Relaxed structures: I-42d CuAlS2(101) on I-42d AgGaS2(110)

4 cells of CuAlS2(101) on 3 of AgGaS2(110), with [1-1-1] along [1-11]; the film is strained by +2.5% and −0.9% in the plane and −0.5% along its normal. The learned potential PET-MAD placed the film on the substrate, for up to three pairs of terminations. DFT then relaxed up to 6 Å on each side of the interface, with the rest of the substrate held and the rest of the film rigid, and the same atoms of each slab alone.

The interface (33 Ag, 32 Al, 32 Cu, 33 Ga and 130 S atoms), relaxed in r2SCAN+rVV10:
260
Lattice="6.56 0 0 1.9193 19.125 0 0 0 53.76" pbc="T T F"
S 2.85 5.71 6.769
S 1.303 12.085 6.769
S 6.316 18.46 6.769
S 6.602 2.32 7.423
S 5.056 8.695 7.423
S 3.509 15.07 7.423
Ag 2.267 3.533 7.742
Ag 7.28 9.908 7.742
Ag 5.733 16.283 7.742
Ga 6.098 0.163 7.797
Ga 4.551 6.538 7.797
Ga 3.004 12.913 7.797
Ag 1.957 6.259 9.075
Ag 6.97 12.634 9.075
Ag 5.423 19.009 9.075
S 5.996 5.521 9.188
S 4.449 11.896 9.188
S 2.902 18.271 9.188
Ga 5.769 3.246 9.313
Ga 4.222 9.621 9.313
Ga 2.675 15.996 9.313
S 3.637 2.438 9.533
S 2.09 8.813 9.533
S 7.103 15.188 9.533
S 0.32 2.533 11.197
S 5.333 8.908 11.197
S 3.787 15.283 11.197
Ag 6.537 0.018 11.374
Ga 2.497 3.181 11.358
Ag 4.991 6.393 11.374
Ga 7.51 9.556 11.358
Ag 3.444 12.768 11.374
Ga 5.963 15.931 11.358
S 2.626 5.462 11.47
S 7.639 11.837 11.47
S 6.092 18.212 11.47
S 3.425 2.27 13.225
S 1.878 8.645 13.225
S 6.891 15.02 13.225
Ga 3.28 0 13.379
Ag 5.787 3.187 13.379
Ga 1.733 6.375 13.379
Ag 4.24 9.562 13.379
Ga 6.746 12.75 13.379
Ag 2.693 15.938 13.379
S 6.121 5.699 13.533
S 4.574 12.074 13.533
S 3.028 18.449 13.533
S 2.841 5.699 15.253
S 1.295 12.074 15.253
S 6.308 18.449 15.253
Ga 0 0 15.406
Ag 2.506 3.187 15.406
Ga 5.013 6.375 15.406
Ag 0.96 9.562 15.406
Ga 3.466 12.75 15.406
Ag 5.973 15.938 15.406
S 6.705 2.27 15.56
S 5.158 8.645 15.56
S 3.611 15.02 15.56
S 5.931 5.457 17.28
S 4.385 11.832 17.28
S 2.838 18.207 17.28
Ag 3.28 0 17.434
Ga 5.787 3.187 17.434
Ag 1.733 6.375 17.434
Ga 4.24 9.562 17.434
Ag 6.746 12.75 17.434
Ga 2.693 15.938 17.434
S 3.615 2.511 17.588
S 2.068 8.886 17.588
S 7.081 15.261 17.588
S 0.335 2.511 19.308
S 5.348 8.886 19.308
S 3.801 15.261 19.308
Ag 0 0 19.462
Ga 2.506 3.187 19.462
Ag 5.013 6.375 19.462
Ga 0.96 9.562 19.462
Ag 3.466 12.75 19.462
Ga 5.973 15.938 19.462
S 2.651 5.457 19.615
S 7.665 11.832 19.615
S 6.118 18.207 19.615
S 3.425 2.27 21.335
S 1.878 8.645 21.335
S 6.891 15.02 21.335
Ga 3.28 0 21.489
Ag 5.787 3.187 21.489
Ga 1.733 6.375 21.489
Ag 4.24 9.562 21.489
Ga 6.746 12.75 21.489
Ag 2.693 15.938 21.489
S 6.121 5.699 21.642
S 4.574 12.074 21.642
S 3.028 18.449 21.642
Ag 2.192 3.172 23.35
S 2.838 5.717 23.323
S 6.254 18.39 23.355
Ga 6.487 0.007 23.514
Ga 5.015 6.443 23.492
S 5.598 8.645 23.458
S 1.38 12.19 23.466
Ga 3.561 12.846 23.516
Ag 1.503 9.679 23.643
S 3.692 15.116 23.629
Ag 6.118 15.86 23.624
S 6.394 2.288 23.799
S 4.898 11.924 25.106
Ag 3.064 0.224 25.302
Ga 4.834 9.683 25.314
Ag 1.532 6.221 25.363
S 2.665 18.238 25.441
S 5.598 5.526 25.495
Ga 2.778 15.96 25.55
Ga 5.264 3.246 25.591
S 2.817 8.674 25.569
S 3.058 2.693 25.743
S 7.245 15.057 25.751
Ag 7.65 12.567 26.211
Ga 1.644 10.043 26.851
Ga 5.775 16.254 26.947
S 6.186 9.224 27.115
Ag 4.092 6.315 27.332
S 3.925 15.102 27.304
Ga 1.806 3.573 27.513
Ag 5.041 12.601 27.481
S 5.772 18.33 27.503
Ag 6.265 0.121 27.606
S 6.253 2.601 27.56
S 1.666 5.766 27.839
S 2.836 11.371 28.144
Cu 4.961 3.505 29.121
Cu 4.244 18.169 29.124
Cu 6.034 8.877 29.33
Cu 2.002 13.011 29.333
S 4.1 7.891 29.404
S 2.194 17.459 29.395
S 6.355 12.915 29.504
S 2.776 3.215 29.568
Cu 3.243 9.943 29.986
Cu 1.463 5.203 30.085
Cu 5.841 0.029 30.451
Cu 5.363 14.527 30.644
S 5.788 4.856 30.723
S 1.032 9.553 30.707
S 3.152 14.292 30.744
S 5.497 19.083 30.799
Al 4.47 6.698 31.223
Al 6.448 11.471 31.223
Al 2.475 1.852 31.307
Al 2.159 16.285 31.262
S 0.284 1.501 31.804
S 4.301 10.949 31.794
S 2.344 6.213 31.9
S 6.574 15.832 31.918
Al 5.679 3.367 32.422
Al 1.143 8.065 32.441
Al 3.184 12.811 32.465
Al 5.4 17.654 32.522
S 3.54 2.853 33.024
S 5.558 7.606 33.005
S 7.589 12.356 32.997
S 3.253 17.176 33.035
Cu 2.32 4.718 33.627
Cu 4.408 9.515 33.603
Cu 6.497 14.282 33.622
Cu 2.115 19.116 33.563
S 6.712 4.245 34.221
S 2.227 9.013 34.197
S 4.314 13.772 34.186
S 6.513 18.603 34.233
Cu 3.442 1.379 34.794
Cu 5.562 6.161 34.794
Cu 1.122 10.942 34.794
Cu 3.241 15.723 34.794
S 1.26 0.917 35.406
S 3.38 5.699 35.406
S 5.5 10.48 35.406
S 7.62 15.261 35.406
Al 6.7 2.813 35.967
Al 2.259 7.594 35.967
Al 4.379 12.376 35.967
Al 6.499 17.157 35.967
S 4.546 2.374 36.552
S 6.666 7.155 36.552
S 2.226 11.936 36.552
S 4.346 16.718 36.552
Al 3.393 4.244 37.132
Al 5.513 9.025 37.132
Al 7.633 13.806 37.132
Al 3.193 18.587 37.132
S 1.234 3.789 37.687
S 3.354 8.571 37.687
S 5.474 13.352 37.687
S 7.594 18.133 37.687
Cu 4.505 0.899 38.318
Cu 6.625 5.68 38.318
Cu 2.185 10.462 38.318
Cu 4.305 15.243 38.318
S 2.321 0.42 38.893
S 4.441 5.201 38.893
S 6.561 9.983 38.893
S 2.121 14.764 38.893
Cu 1.206 2.352 39.482
Cu 3.325 7.133 39.482
Cu 5.445 11.914 39.482
Cu 7.565 16.695 39.482
S 5.584 1.889 40.094
S 1.143 6.671 40.094
S 3.263 11.452 40.094
S 5.383 16.233 40.094
Al 4.463 3.785 40.655
Al 6.583 8.566 40.655
Al 2.143 13.348 40.655
Al 4.263 18.129 40.655
S 2.309 3.346 41.24
S 4.429 8.127 41.24
S 6.549 12.909 41.24
S 2.109 17.69 41.24
Al 5.597 0.435 41.82
Al 1.157 5.216 41.82
Al 3.276 9.997 41.82
Al 5.396 14.778 41.82
S 5.571 4.754 42.369
S 1.131 9.535 42.369
S 3.251 14.316 42.369
S 5.37 19.097 42.369
Cu 2.252 1.825 43.036
Cu 4.372 6.606 43.036
Cu 6.492 11.387 43.036
Cu 2.051 16.169 43.036
S 6.63 1.393 43.585
S 2.19 6.174 43.585
S 4.31 10.955 43.585
S 6.43 15.736 43.585
Cu 5.628 3.441 44.251
Cu 1.187 8.222 44.251
Cu 3.307 13.003 44.251
Cu 5.427 17.785 44.251
S 3.416 2.909 44.683
S 5.536 7.69 44.683
S 7.656 12.472 44.683
S 3.215 17.253 44.683
Al 2.219 4.766 45.394
Al 4.339 9.547 45.394
Al 6.459 14.328 45.394
Al 2.019 19.11 45.394
Al 3.095 1.051 45.85
Al 5.215 5.832 45.85
Al 7.334 10.613 45.85
Al 2.894 15.395 45.85
S 6.704 4.239 46.099
S 2.264 9.02 46.099
S 4.384 13.801 46.099
S 6.504 18.582 46.099
S 1.287 0.886 47.015
S 3.407 5.667 47.015
S 5.526 10.448 47.015
S 7.646 15.229 47.015

The strained slab of I-42d CuAlS2(101) alone (32 Al, 32 Cu and 64 S atoms), relaxed in r2SCAN+rVV10:
128
Lattice="6.56 0 0 1.9193 19.125 0 0 0 32" pbc="T T F"
S 2.136 3.038 7.125
S 4.256 7.82 7.125
S 6.376 12.601 7.125
S 1.936 17.382 7.124
Cu 3.989 3.914 7.658
Cu 6.109 8.696 7.658
Cu 1.669 13.478 7.657
Cu 3.789 18.259 7.657
Cu 1.474 4.77 8.343
Cu 3.594 9.551 8.343
Cu 5.713 14.333 8.343
Cu 7.833 19.114 8.342
S 3.571 0.025 8.606
S 5.691 4.807 8.606
S 1.251 9.588 8.607
S 3.37 14.37 8.607
Al 2.361 1.948 9.047
Al 4.481 6.729 9.047
Al 6.601 11.511 9.047
Al 2.161 16.292 9.047
S 0.22 1.458 9.752
S 2.34 6.239 9.752
S 4.46 11.021 9.752
S 6.58 15.802 9.752
Al 5.588 3.309 10.323
Al 1.148 8.09 10.323
Al 3.268 12.871 10.323
Al 5.388 17.653 10.323
S 3.446 2.816 10.87
S 5.566 7.598 10.87
S 7.686 12.379 10.87
S 3.245 17.16 10.87
Cu 2.296 4.717 11.475
Cu 4.416 9.499 11.475
Cu 6.536 14.28 11.475
Cu 2.095 19.061 11.475
S 6.682 4.233 12.075
S 2.241 9.014 12.074
S 4.361 13.795 12.075
S 6.481 18.576 12.074
Cu 3.444 1.376 12.656
Cu 5.564 6.157 12.656
Cu 1.123 10.938 12.656
Cu 3.243 15.719 12.656
S 1.262 0.913 13.268
S 3.382 5.695 13.268
S 5.501 10.476 13.268
S 7.621 15.257 13.268
Al 6.701 2.809 13.829
Al 2.261 7.59 13.829
Al 4.381 12.372 13.829
Al 6.501 17.153 13.829
S 4.548 2.37 14.414
S 6.668 7.151 14.414
S 2.227 11.933 14.414
S 4.347 16.714 14.414
Al 3.395 4.24 14.994
Al 5.515 9.021 14.994
Al 7.634 13.803 14.994
Al 3.194 18.584 14.994
S 1.236 3.786 15.549
S 3.356 8.567 15.549
S 5.476 13.348 15.549
S 7.596 18.129 15.549
Cu 4.507 0.895 16.18
Cu 6.627 5.676 16.18
Cu 2.187 10.458 16.18
Cu 4.306 15.239 16.18
S 2.323 0.416 16.755
S 4.443 5.197 16.755
S 6.563 9.979 16.755
S 2.122 14.76 16.755
Cu 1.207 2.348 17.344
Cu 3.327 7.129 17.344
Cu 5.447 11.91 17.344
Cu 7.567 16.691 17.344
S 5.585 1.886 17.956
S 1.145 6.667 17.956
S 3.265 11.448 17.956
S 5.385 16.229 17.956
Al 4.465 3.781 18.517
Al 6.585 8.563 18.517
Al 2.144 13.344 18.517
Al 4.264 18.125 18.517
S 2.311 3.342 19.102
S 4.431 8.123 19.102
S 6.551 12.905 19.102
S 2.111 17.686 19.102
Al 5.599 0.431 19.682
Al 1.158 5.212 19.682
Al 3.278 9.993 19.682
Al 5.398 14.774 19.682
S 5.573 4.75 20.231
S 1.133 9.531 20.231
S 3.252 14.312 20.231
S 5.372 19.094 20.231
Cu 2.254 1.821 20.899
Cu 4.373 6.602 20.899
Cu 6.493 11.383 20.899
Cu 2.053 16.165 20.899
S 6.632 1.389 21.448
S 2.192 6.17 21.448
S 4.312 10.951 21.448
S 6.431 15.733 21.448
Cu 5.629 3.437 22.114
Cu 1.189 8.218 22.114
Cu 3.309 13 22.114
Cu 5.429 17.781 22.114
S 3.418 2.905 22.545
S 5.537 7.687 22.545
S 7.657 12.468 22.545
S 3.217 17.249 22.545
Al 2.221 4.762 23.256
Al 4.341 9.543 23.256
Al 6.46 14.325 23.256
Al 2.02 19.106 23.256
Al 3.096 1.047 23.712
Al 5.216 5.828 23.712
Al 7.336 10.61 23.712
Al 2.896 15.391 23.712
S 6.706 4.235 23.961
S 2.265 9.016 23.961
S 4.385 13.797 23.961
S 6.505 18.579 23.961
S 1.288 0.882 24.877
S 3.408 5.663 24.877
S 5.528 10.444 24.877
S 7.648 15.226 24.877

The interface (33 Ag, 32 Al, 32 Cu, 33 Ga and 130 S atoms), relaxed in r2SCAN+rVV10:
260
Lattice="6.56 0 0 1.9193 19.125 0 0 0 53.76" pbc="T T F"
S 2.85 5.71 6.806
S 1.303 12.085 6.806
S 6.316 18.46 6.806
S 6.602 2.32 7.46
S 5.056 8.695 7.46
S 3.509 15.07 7.46
Ga 6.098 0.163 7.834
Ag 2.267 3.533 7.779
Ga 4.551 6.538 7.834
Ag 7.28 9.908 7.779
Ga 3.004 12.913 7.834
Ag 5.733 16.283 7.779
Ag 1.957 6.259 9.112
Ag 6.97 12.634 9.112
Ag 5.423 19.009 9.112
S 5.996 5.521 9.224
S 4.449 11.896 9.224
S 2.902 18.271 9.224
Ga 5.769 3.246 9.349
Ga 4.222 9.621 9.349
Ga 2.675 15.996 9.349
S 3.637 2.438 9.57
S 2.09 8.813 9.57
S 7.103 15.188 9.57
S 0.32 2.533 11.234
S 5.333 8.908 11.234
S 3.787 15.283 11.234
Ag 6.537 0.018 11.41
Ga 2.497 3.181 11.394
Ag 4.991 6.393 11.41
Ga 7.51 9.556 11.394
Ag 3.444 12.768 11.41
Ga 5.963 15.931 11.394
S 2.626 5.462 11.507
S 7.639 11.837 11.507
S 6.092 18.212 11.507
S 3.425 2.27 13.262
S 1.878 8.645 13.262
S 6.891 15.02 13.262
Ga 3.28 0 13.416
Ag 5.787 3.187 13.416
Ga 1.733 6.375 13.416
Ag 4.24 9.562 13.416
Ga 6.746 12.75 13.416
Ag 2.693 15.938 13.416
S 6.121 5.699 13.569
S 4.574 12.074 13.569
S 3.028 18.449 13.569
S 2.841 5.699 15.29
S 1.295 12.074 15.29
S 6.308 18.449 15.29
Ga 0 0 15.443
Ag 2.506 3.187 15.443
Ga 5.013 6.375 15.443
Ag 0.96 9.562 15.443
Ga 3.466 12.75 15.443
Ag 5.973 15.938 15.443
S 6.705 2.27 15.597
S 5.158 8.645 15.597
S 3.611 15.02 15.597
S 5.931 5.457 17.317
S 4.385 11.832 17.317
S 2.838 18.207 17.317
Ag 3.28 0 17.471
Ga 5.787 3.187 17.471
Ag 1.733 6.375 17.471
Ga 4.24 9.562 17.471
Ag 6.746 12.75 17.471
Ga 2.693 15.938 17.471
S 3.615 2.511 17.624
S 2.068 8.886 17.624
S 7.081 15.261 17.624
S 0.335 2.511 19.344
S 5.348 8.886 19.344
S 3.801 15.261 19.344
Ag 0 0 19.498
Ga 2.506 3.187 19.498
Ag 5.013 6.375 19.498
Ga 0.96 9.562 19.498
Ag 3.466 12.75 19.498
Ga 5.973 15.938 19.498
S 2.651 5.457 19.652
S 7.665 11.832 19.652
S 6.118 18.207 19.652
S 3.425 2.27 21.372
S 1.878 8.645 21.372
S 6.891 15.02 21.372
Ga 3.28 0 21.526
Ag 5.787 3.187 21.526
Ga 1.733 6.375 21.526
Ag 4.24 9.562 21.526
Ga 6.746 12.75 21.526
Ag 2.693 15.938 21.526
S 6.121 5.699 21.679
S 4.574 12.074 21.679
S 3.028 18.449 21.679
S 2.945 5.721 23.318
Ag 2.257 3.246 23.378
S 6.262 18.288 23.36
Ga 5.07 6.557 23.47
S 1.275 12.171 23.494
Ga 8.401 19.055 23.535
S 6.537 2.191 23.649
S 5.558 8.759 23.551
Ga 3.498 12.739 23.631
Ag 1.441 9.688 23.668
Ag 5.826 15.745 23.689
S 3.395 15.046 23.909
S 6.034 5.448 25.174
Ag 3.124 0.016 25.342
Ga 5.483 3.24 25.375
S 2.727 8.549 25.472
Ga 4.809 9.541 25.546
S 4.518 11.826 25.48
S 2.62 18.269 25.521
S 3.322 2.523 25.585
Ag 1.878 6.083 25.642
Ag 6.778 12.988 25.777
Ga 2.375 16.008 25.783
S 6.739 15.528 26.25
Ag 5.791 0.385 27.28
S 6.505 2.838 27.281
Ga 1.647 9.203 27.285
Ga 2.179 3.411 27.364
S 5.959 8.786 27.39
Ag 6.219 6.228 27.54
S 1.493 11.41 27.475
S 3.346 5.351 27.572
S 3.603 15.235 27.593
Ag 3.711 12.547 27.981
S 5.157 18.817 27.956
Ga 5.689 16.606 28.134
S 3.078 8.263 29.164
S 5.909 13.086 29.172
S 8.054 17.569 29.19
S 1.872 2.776 29.54
Al 4.126 6.221 29.522
Al 7.154 11.303 29.61
Al 2.763 15.806 29.663
Al 3.084 0.929 29.906
S 6.521 6.285 30.046
S 5.097 1.718 30.376
S 4.926 16.179 30.397
S 2.657 11.572 30.501
Al 1.344 4.605 30.84
Al 3.668 9.637 30.843
Al 6.031 14.269 30.999
Al 8.096 18.994 30.964
S 5.948 9.952 31.128
S 3.476 5.204 31.413
S 1.663 14.781 31.388
S 1.763 0.221 31.592
Cu 6.959 7.986 31.811
Cu 4.772 3.333 32.004
Cu 4.913 17.548 32.201
Cu 2.729 12.945 32.29
S 2.641 8.552 32.582
S 0.416 3.712 32.675
S 4.943 13.289 32.702
S 7.046 18.058 32.733
Cu 5.954 11.197 33.099
Cu 1.65 1.845 33.225
Cu 3.784 6.641 33.216
Cu 8.121 16.107 33.262
S 3.83 2.284 33.838
S 5.995 7.085 33.762
S 1.53 11.823 33.864
S 3.718 16.576 33.871
Al 4.987 0.413 34.424
Al 0.533 5.187 34.39
Al 2.668 9.92 34.378
Al 4.817 14.694 34.438
S 0.58 0.825 34.986
S 2.7 5.606 34.986
S 4.82 10.387 34.986
S 6.94 15.168 34.986
Al 3.853 3.736 35.565
Al 5.973 8.517 35.565
Al 1.533 13.299 35.565
Al 3.652 18.08 35.565
S 6.012 4.191 36.12
S 1.572 8.972 36.12
S 3.692 13.753 36.12
S 5.811 18.534 36.12
Cu 0.621 2.3 36.752
Cu 2.741 7.081 36.752
Cu 4.861 11.862 36.752
Cu 6.981 16.643 36.752
S 2.805 2.779 37.326
S 4.925 7.56 37.326
S 7.045 12.341 37.326
S 2.605 17.122 37.326
Cu 3.921 0.847 37.916
Cu 6.041 5.628 37.916
Cu 1.6 10.41 37.916
Cu 3.72 15.191 37.916
S 6.103 1.309 38.528
S 1.663 6.091 38.528
S 3.782 10.872 38.528
S 5.902 15.653 38.528
Al 2.783 4.195 39.089
Al 4.903 8.976 39.089
Al 7.023 13.757 39.089
Al 2.583 18.539 39.089
S 4.937 4.634 39.674
S 7.056 9.415 39.674
S 2.616 14.196 39.674
S 4.736 18.978 39.674
Al 6.09 2.764 40.254
Al 1.649 7.545 40.254
Al 3.769 12.327 40.254
Al 5.889 17.108 40.254
S 1.688 3.219 40.809
S 3.808 8 40.809
S 5.928 12.781 40.809
S 8.048 17.562 40.809
Cu 2.858 1.328 41.44
Cu 4.977 6.109 41.44
Cu 7.097 10.89 41.44
Cu 2.657 15.671 41.44
S 5.042 1.807 42.015
S 7.161 6.588 42.015
S 2.721 11.369 42.015
S 4.841 16.15 42.015
Cu 1.707 4.663 42.612
Cu 3.827 9.444 42.612
Cu 5.947 14.225 42.612
Cu 8.067 19.007 42.612
S 1.765 0.347 43.203
S 3.885 5.129 43.203
S 6.005 9.91 43.203
S 1.565 14.691 43.203
Al 4.987 3.233 43.769
Al 7.107 8.014 43.769
Al 2.667 12.795 43.769
Al 4.787 17.577 43.769
S 0.596 3.626 44.335
S 2.716 8.407 44.335
S 4.836 13.188 44.335
S 6.956 17.97 44.335
Al 1.694 1.726 45.04
Al 3.814 6.507 45.04
Al 5.934 11.288 45.04
Al 8.053 16.069 45.04
S 3.943 2.117 45.46
S 6.062 6.898 45.46
S 1.622 11.679 45.46
S 3.742 16.46 45.46
Cu 5.593 0.476 45.748
Cu 1.153 5.257 45.748
Cu 3.273 10.038 45.748
Cu 5.393 14.819 45.748
Cu 3.456 3.983 46.372
Cu 5.576 8.765 46.372
Cu 7.696 13.546 46.372
Cu 3.256 18.327 46.372
S 0.752 1.147 46.969
S 2.872 5.929 46.969
S 4.992 10.71 46.969
S 7.111 15.491 46.969

The strained slab of I-42d CuAlS2(101) alone (32 Al, 32 Cu and 64 S atoms), relaxed in r2SCAN+rVV10:
128
Lattice="6.56 0 0 1.9193 19.125 0 0 0 32" pbc="T T F"
S 1.733 3.209 7.088
S 3.853 7.991 7.088
S 5.972 12.772 7.088
S 8.092 17.553 7.088
S 5.022 1.779 8.054
S 7.142 6.561 8.054
S 2.701 11.342 8.054
S 4.821 16.123 8.054
Al 2.832 1.756 8.241
Al 4.951 6.537 8.241
Al 7.071 11.319 8.241
Al 2.631 16.1 8.241
Al 1.61 4.68 8.724
Al 3.73 9.461 8.724
Al 5.85 14.242 8.724
Al 7.97 19.023 8.724
S 1.671 0.288 9.43
S 3.79 5.069 9.431
S 5.91 9.85 9.43
S 1.47 14.631 9.43
Cu 4.957 3.128 9.901
Cu 7.077 7.91 9.901
Cu 2.637 12.691 9.901
Cu 4.757 17.472 9.901
S 0.564 3.746 10.539
S 2.683 8.527 10.539
S 4.803 13.309 10.539
S 6.923 18.09 10.539
Cu 1.703 1.828 11.121
Cu 3.823 6.609 11.121
Cu 5.943 11.391 11.121
Cu 8.062 16.172 11.121
S 3.887 2.26 11.764
S 6.007 7.041 11.764
S 1.567 11.822 11.764
S 3.687 16.604 11.764
Al 4.999 0.359 12.313
Al 0.559 5.14 12.313
Al 2.679 9.921 12.313
Al 4.798 14.703 12.313
S 0.583 0.824 12.904
S 2.703 5.605 12.904
S 4.823 10.386 12.904
S 6.943 15.168 12.904
Al 3.856 3.735 13.484
Al 5.976 8.516 13.484
Al 1.536 13.298 13.484
Al 3.655 18.079 13.484
S 6.015 4.189 14.039
S 1.575 8.971 14.039
S 3.695 13.752 14.039
S 5.814 18.533 14.039
Cu 0.624 2.299 14.67
Cu 2.744 7.08 14.67
Cu 4.864 11.861 14.67
Cu 6.984 16.642 14.67
S 2.808 2.778 15.245
S 4.928 7.559 15.245
S 7.048 12.34 15.245
S 2.608 17.121 15.245
Cu 3.924 0.846 15.834
Cu 6.044 5.628 15.834
Cu 1.603 10.409 15.834
Cu 3.723 15.19 15.834
S 6.106 1.308 16.446
S 1.666 6.09 16.446
S 3.785 10.871 16.446
S 5.905 15.652 16.446
Al 2.786 4.194 17.007
Al 4.906 8.975 17.007
Al 7.026 13.756 17.007
Al 2.586 18.538 17.007
S 4.94 4.633 17.592
S 7.059 9.414 17.592
S 2.619 14.195 17.592
S 4.739 18.977 17.592
Al 6.093 2.763 18.172
Al 1.652 7.544 18.172
Al 3.772 12.326 18.172
Al 5.892 17.107 18.172
S 1.691 3.217 18.727
S 3.811 7.999 18.727
S 5.931 12.78 18.727
S 8.051 17.561 18.727
Cu 2.861 1.327 19.358
Cu 4.98 6.108 19.358
Cu 7.1 10.889 19.358
Cu 2.66 15.67 19.358
S 5.045 1.806 19.933
S 7.164 6.587 19.933
S 2.724 11.368 19.933
S 4.844 16.149 19.933
Cu 1.71 4.662 20.53
Cu 3.83 9.443 20.53
Cu 5.95 14.224 20.53
Cu 8.07 19.006 20.53
S 1.768 0.346 21.121
S 3.888 5.128 21.121
S 6.008 9.909 21.121
S 1.568 14.69 21.121
Al 4.99 3.232 21.687
Al 7.11 8.013 21.687
Al 2.67 12.794 21.687
Al 4.79 17.576 21.687
S 0.599 3.625 22.253
S 2.719 8.406 22.253
S 4.839 13.187 22.253
S 6.959 17.968 22.253
Al 1.697 1.725 22.959
Al 3.817 6.506 22.959
Al 5.937 11.287 22.959
Al 8.056 16.068 22.959
S 3.946 2.116 23.378
S 6.065 6.897 23.378
S 1.625 11.678 23.378
S 3.745 16.459 23.378
Cu 5.596 0.475 23.666
Cu 1.156 5.256 23.666
Cu 3.276 10.037 23.666
Cu 5.396 14.818 23.666
Cu 3.459 3.982 24.29
Cu 5.579 8.764 24.29
Cu 7.699 13.545 24.29
Cu 3.259 18.326 24.29
S 0.755 1.146 24.887
S 2.875 5.928 24.887
S 4.995 10.709 24.887
S 7.114 15.49 24.887
